Relaxed surfaces of Ba3Zn2B3O9F (Pnma)

Miller indices refer to the conventional cell with roughly a = 8.5 Å, b = 17.6 Å, c = 7.1 Å. A slab's termination, or an adsorbate's site, needn't be the most stable one. Unless it was free, the lattice is the bulk crystal's, which may come from another functional.

A (001) slab (24 B, 24 Ba, 8 F, 72 O and 16 Zn atoms), relaxed in r2SCAN:
144
Lattice="8.1255 0 0 0 17.3863 0 0 0 29.962" pbc="T T F"
O 6.265 13.04 8.097
O 7.545 0.538 8.478
O 7.545 8.155 8.478
O 5.408 9.241 8.623
Ba 7.603 10.809 8.607
Ba 7.603 15.271 8.607
O 5.408 16.838 8.623
B 6.227 0.571 8.687
B 6.227 8.122 8.687
Ba 5.482 4.347 8.882
O 5.576 1.767 9.06
O 5.576 6.926 9.06
F 7.964 4.347 9.17
Zn 3.781 1.335 9.272
Zn 3.781 7.358 9.272
B 5.734 13.04 9.33
O 2.676 10.582 9.793
O 2.676 15.497 9.793
O 3.217 3.157 9.859
O 3.217 5.536 9.859
F 0.279 13.04 10.006
O 2.406 0.483 10.114
O 2.406 8.21 10.114
Zn 4.564 10.196 10.065
O 5.533 11.874 10.08
O 5.533 14.205 10.08
Zn 4.564 15.884 10.065
B 1.951 9.513 10.225
B 1.951 16.567 10.225
B 2.699 4.347 10.376
Ba 0.286 2.069 10.48
Ba 0.286 6.624 10.48
O 0.692 9.678 10.753
Ba 2.696 13.04 10.791
O 0.692 16.401 10.753
O 1.824 4.347 11.413
O 6 4.347 11.522
O 4.736 9.503 11.917
O 4.736 16.576 11.917
O 6.602 0.615 12.251
Ba 4.353 2.132 12.282
Ba 4.353 6.561 12.282
O 6.602 8.078 12.251
Ba 6.741 13.04 12.282
B 6.029 9.331 12.367
B 6.029 16.748 12.367
Zn 0.506 10.13 12.574
Zn 0.506 15.949 12.574
B 6.493 4.347 12.798
F 4.182 13.04 12.854
O 6.711 10.364 12.987
O 6.711 15.716 12.987
O 1.289 11.868 13.062
O 1.289 14.211 13.062
O 1.321 1.716 13.319
O 1.321 6.977 13.319
O 6.705 3.177 13.511
O 6.705 5.516 13.511
Zn 7.543 1.42 13.738
F 3.929 4.347 13.689
Zn 7.543 7.273 13.738
B 1.58 13.04 13.748
B 1.997 0.679 13.926
B 1.997 8.015 13.926
O 1.449 9.267 14.033
O 1.449 16.812 14.033
Ba 1.374 4.347 14.101
Ba 3.774 10.751 14.265
Ba 3.774 15.329 14.265
O 3.284 0.876 14.393
O 3.284 7.817 14.393
O 2.176 13.04 14.971
O 6.239 13.04 14.991
O 7.347 0.876 15.569
O 7.347 7.817 15.569
Ba 7.837 10.751 15.697
Ba 7.837 15.329 15.697
Ba 5.437 4.347 15.861
O 5.512 9.267 15.929
O 5.512 16.812 15.929
B 6.06 0.679 16.036
B 6.06 8.015 16.036
Zn 3.48 1.42 16.224
Zn 3.48 7.273 16.224
B 5.643 13.04 16.214
F 7.992 4.347 16.273
O 2.642 3.177 16.451
O 2.642 5.516 16.451
O 5.384 1.716 16.643
O 5.384 6.977 16.643
O 5.352 11.868 16.9
O 5.352 14.211 16.9
O 2.648 10.364 16.975
O 2.648 15.716 16.975
F 0.12 13.04 17.108
B 2.43 4.347 17.163
Zn 4.569 10.13 17.388
Zn 4.569 15.949 17.388
B 1.966 9.331 17.595
B 1.966 16.748 17.595
O 2.54 0.615 17.711
Ba 0.29 2.132 17.68
Ba 0.29 6.561 17.68
O 2.54 8.078 17.711
Ba 2.678 13.04 17.68
O 0.673 9.503 18.045
O 0.673 16.576 18.045
O 1.937 4.347 18.44
O 5.887 4.347 18.549
O 4.755 9.678 19.209
Ba 6.759 13.04 19.171
O 4.755 16.401 19.209
Ba 4.349 2.069 19.482
Ba 4.349 6.624 19.482
B 6.762 4.347 19.586
B 6.014 9.513 19.737
B 6.014 16.567 19.737
O 6.468 0.483 19.848
O 6.468 8.21 19.848
Zn 0.501 10.196 19.897
O 1.47 11.874 19.882
O 1.47 14.205 19.882
Zn 0.501 15.884 19.897
F 4.342 13.04 19.956
O 7.28 3.157 20.103
O 7.28 5.536 20.103
O 6.739 10.582 20.169
O 6.739 15.497 20.169
B 1.671 13.04 20.632
Zn 7.844 1.335 20.69
Zn 7.844 7.358 20.69
F 3.901 4.347 20.792
O 1.513 1.767 20.902
O 1.513 6.926 20.902
Ba 1.419 4.347 21.08
B 2.164 0.571 21.275
B 2.164 8.122 21.275
O 1.345 9.241 21.339
O 1.345 16.838 21.339
Ba 3.541 10.809 21.355
Ba 3.541 15.271 21.355
O 3.483 0.538 21.484
O 3.483 8.155 21.484
O 2.203 13.04 21.865

A (100) slab (24 B, 24 Ba, 8 F, 72 O and 16 Zn atoms), relaxed in r2SCAN with the first 70 atoms held:
144
Lattice="7.138 0 0 0 17.3863 0 0 0 32.1379" pbc="T T F"
Ba 6.041 10.805 12.323
Ba 6.041 15.274 12.323
Zn 4.219 1.428 12.564
Zn 4.219 7.265 12.564
O 6.033 0.879 12.727
O 6.033 7.814 12.727
O 3.837 3.177 13.338
O 3.837 5.516 13.338
O 3.416 10.426 13.334
O 3.416 15.653 13.334
O 2.748 0.57 13.493
O 2.748 8.123 13.493
Ba 2.59 13.04 13.503
B 3.128 4.347 13.564
B 6.44 0.682 14.032
O 1.842 4.347 14.026
B 6.44 8.011 14.032
B 2.871 9.375 14.044
O 5.411 13.04 14.05
B 2.871 16.705 14.044
B 6.697 13.04 14.511
Ba 6.159 4.347 14.572
O 6.317 9.263 14.582
O 6.317 16.816 14.582
O 6.985 1.733 14.742
O 6.985 6.96 14.742
O 0.268 11.87 14.738
O 0.268 14.209 14.738
O 2.464 9.572 15.348
O 2.464 16.507 15.348
Zn 0.65 10.121 15.511
Zn 0.65 15.958 15.511
Ba 2.472 2.112 15.753
Ba 2.472 6.581 15.753
F 3.116 13.04 16.025
F 4.022 4.347 16.112
Ba 4.666 10.805 16.385
Ba 4.666 15.274 16.385
Zn 6.488 1.428 16.627
Zn 6.488 7.265 16.627
O 4.674 0.879 16.79
O 4.674 7.814 16.79
O 6.87 3.177 17.4
O 6.87 5.516 17.4
O 0.153 10.426 17.396
O 0.153 15.653 17.396
O 0.821 0.57 17.556
B 0.441 4.347 17.627
O 0.821 8.123 17.556
Ba 0.979 13.04 17.566
B 4.267 0.682 18.094
O 1.727 4.347 18.088
B 4.267 8.011 18.094
B 0.698 9.375 18.106
O 5.296 13.04 18.112
B 0.698 16.705 18.106
Ba 4.548 4.347 18.635
O 4.39 9.263 18.644
B 4.01 13.04 18.574
O 4.39 16.816 18.644
O 3.722 1.733 18.804
O 3.722 6.96 18.804
O 3.301 11.87 18.8
O 3.301 14.209 18.8
O 1.105 9.572 19.411
O 1.105 16.507 19.411
Zn 2.919 10.121 19.574
Zn 2.919 15.958 19.574
Ba 1.097 2.112 19.815
Ba 1.097 6.581 19.815
F 3.261 13.04 7.938
Ba 4.703 10.788 8.461
Ba 4.703 15.292 8.461
O 4.816 0.816 8.668
O 4.816 7.878 8.668
O 0.037 10.508 8.771
O 0.037 15.572 8.771
Zn 6.583 1.394 8.897
Zn 6.583 7.299 8.897
O 6.858 3.177 9.401
O 6.858 5.516 9.401
O 0.787 0.335 9.643
B 0.451 4.347 9.601
O 0.787 8.358 9.643
Ba 1.081 13.04 9.564
B 0.641 9.731 9.705
B 0.641 16.348 9.705
O 5.526 13.04 9.825
B 4.27 0.713 9.935
B 4.27 7.98 9.935
O 1.69 4.347 10.17
Ba 4.51 4.347 10.368
O 4.262 9.242 10.501
B 4.333 13.04 10.503
O 4.262 16.837 10.501
O 3.816 1.783 10.668
O 3.816 6.91 10.668
O 3.718 11.863 10.84
O 3.718 14.216 10.84
O 1.112 10.367 10.868
O 1.112 15.713 10.868
Zn 2.884 10.163 11.457
Zn 2.884 15.917 11.457
Ba 1.149 2.197 11.696
Ba 1.149 6.497 11.696
F 0.44 13.04 12.031
F 6.599 4.347 12.067
F 6.698 4.347 20.107
F 0.539 13.04 20.071
Ba 5.989 10.89 20.442
Ba 5.989 15.19 20.442
Zn 4.254 1.47 20.681
Zn 4.254 7.223 20.681
O 6.026 1.673 21.27
O 3.42 3.17 21.298
O 3.42 5.523 21.298
O 6.026 7.02 21.27
O 3.322 10.476 21.47
O 3.322 15.603 21.47
O 2.876 0.549 21.637
B 2.805 4.347 21.635
O 2.876 8.144 21.637
Ba 2.628 13.04 21.77
O 5.448 13.04 21.968
B 2.868 9.406 22.203
B 2.868 16.673 22.203
O 1.612 4.347 22.313
B 6.497 1.038 22.433
B 6.497 7.655 22.433
O 6.351 9.028 22.495
B 6.687 13.04 22.537
O 6.351 17.052 22.495
Ba 6.057 4.347 22.574
O 0.28 11.87 22.737
O 0.28 14.209 22.737
Zn 0.555 10.088 23.241
Zn 0.555 15.992 23.241
O 7.101 1.814 23.367
O 7.101 6.879 23.367
O 2.322 9.509 23.47
O 2.322 16.571 23.47
Ba 2.435 2.095 23.677
Ba 2.435 6.598 23.677
F 3.877 4.347 24.2

A (011) slab (24 B, 24 Ba, 8 F, 72 O and 16 Zn atoms), relaxed in r2SCAN with the first 52 atoms held:
144
Lattice="8.1255 0 0 0 18.7945 0 0 0 28.9009" pbc="T T F"
O 1.487 5.547 12.125
O 1.331 8.372 12.107
O 2.576 14.944 12.125
O 2.731 17.769 12.107
F 8.082 0.126 12.381
F 4.106 9.524 12.381
O 2.731 1.138 12.995
Ba 3.746 6.868 12.966
O 1.331 10.535 12.995
Ba 0.316 16.265 12.966
O 7.404 3.582 13.095
O 4.784 12.979 13.095
B 1.558 9.184 13.208
B 2.505 18.581 13.208
Zn 3.505 2.901 13.307
Zn 0.558 12.298 13.307
B 6.1 3.61 13.546
B 6.088 13.007 13.546
O 5.39 2.43 13.651
O 6.798 11.828 13.651
O 5.55 4.815 13.908
O 6.638 14.212 13.908
Ba 7.809 6.346 14.237
Ba 4.379 15.743 14.237
O 2.019 8.696 14.398
O 2.043 18.093 14.398
O 6.082 8.652 14.503
O 6.106 18.05 14.503
Ba 0.316 1.605 14.663
Ba 3.746 11.002 14.663
O 2.576 3.136 14.993
O 1.487 12.533 14.993
O 2.735 5.52 15.25
O 1.327 14.918 15.25
B 2.025 4.341 15.355
B 2.037 13.738 15.355
Zn 4.621 5.05 15.594
Zn 7.567 14.447 15.594
B 5.621 8.164 15.693
B 6.568 17.561 15.693
O 0.721 4.369 15.806
O 3.342 13.766 15.806
Ba 4.379 1.083 15.935
O 5.394 6.813 15.905
Ba 7.809 10.48 15.935
O 6.794 16.21 15.905
F 0.043 7.824 16.52
F 4.019 17.221 16.52
O 6.638 2.404 16.776
O 5.394 8.976 16.794
O 5.55 11.801 16.776
O 6.794 18.373 16.794
Ba 0.414 4.411 8.233
O 2.714 5.578 8.249
Ba 3.649 13.808 8.233
O 1.349 14.976 8.249
O 8.008 1.906 8.497
O 4.18 11.304 8.497
B 2.181 6.756 8.713
B 1.881 16.153 8.713
O 2.836 7.966 8.762
O 1.227 17.363 8.762
O 0.863 6.746 9.173
Zn 4.622 8.01 9.192
O 3.2 16.143 9.173
Zn 7.566 17.407 9.192
B 7.041 1.475 9.332
B 5.147 10.872 9.332
O 6.602 0.155 9.432
O 5.586 9.552 9.432
Ba 4.395 3.963 9.502
Ba 7.793 13.36 9.502
F 3.869 1.525 9.887
F 0.194 10.923 9.887
O 6.74 5.112 10.137
O 5.448 14.509 10.137
O 6.516 2.315 10.32
O 5.672 11.712 10.32
Ba 1.611 0.792 10.363
O 4.89 6.548 10.39
Ba 2.451 10.189 10.363
O 7.298 15.945 10.39
O 1.352 3.631 10.662
B 6.193 6.234 10.726
O 2.71 13.028 10.662
B 5.995 15.631 10.726
Zn 0.622 6.911 11.03
Zn 3.441 16.308 11.03
Zn 7.577 3.665 11.21
Zn 4.612 13.062 11.21
B 2.034 4.434 11.562
O 6.872 6.995 11.636
B 2.029 13.831 11.562
O 5.317 16.392 11.636
Ba 5.456 0.361 11.843
Ba 6.732 9.758 11.843
O 3.352 4.14 11.87
O 0.711 13.537 11.87
O 4.774 3.811 17.031
O 7.415 13.208 17.031
Ba 2.669 7.59 17.058
Ba 1.393 16.987 17.058
O 1.254 0.956 17.265
B 6.092 3.517 17.338
O 2.809 10.353 17.265
B 6.097 12.914 17.338
Zn 0.549 4.286 17.691
Zn 3.514 13.683 17.691
Zn 7.504 1.04 17.871
Zn 4.684 10.437 17.871
B 1.933 1.717 18.175
O 6.773 4.32 18.239
B 2.13 11.114 18.175
O 5.415 13.717 18.239
O 3.235 1.402 18.51
Ba 6.514 7.159 18.537
O 0.827 10.8 18.51
Ba 5.674 16.556 18.537
O 1.609 5.636 18.581
O 2.453 15.033 18.581
O 1.385 2.839 18.763
O 2.677 12.236 18.763
F 4.257 6.425 19.014
F 7.931 15.823 19.014
Ba 3.73 3.988 19.399
Ba 0.332 13.385 19.399
O 1.523 7.796 19.469
O 2.539 17.193 19.469
B 1.085 6.476 19.569
B 2.978 15.873 19.569
O 7.263 1.205 19.728
Zn 0.56 9.338 19.709
O 4.926 10.602 19.728
Zn 3.503 18.736 19.709
O 6.898 9.382 20.138
O 5.29 18.779 20.138
B 5.944 1.195 20.188
B 6.244 10.592 20.188
O 0.117 6.044 20.403
O 3.946 15.441 20.403
O 5.412 2.372 20.652
Ba 7.711 3.54 20.668
O 6.776 11.77 20.652
Ba 4.477 12.937 20.668
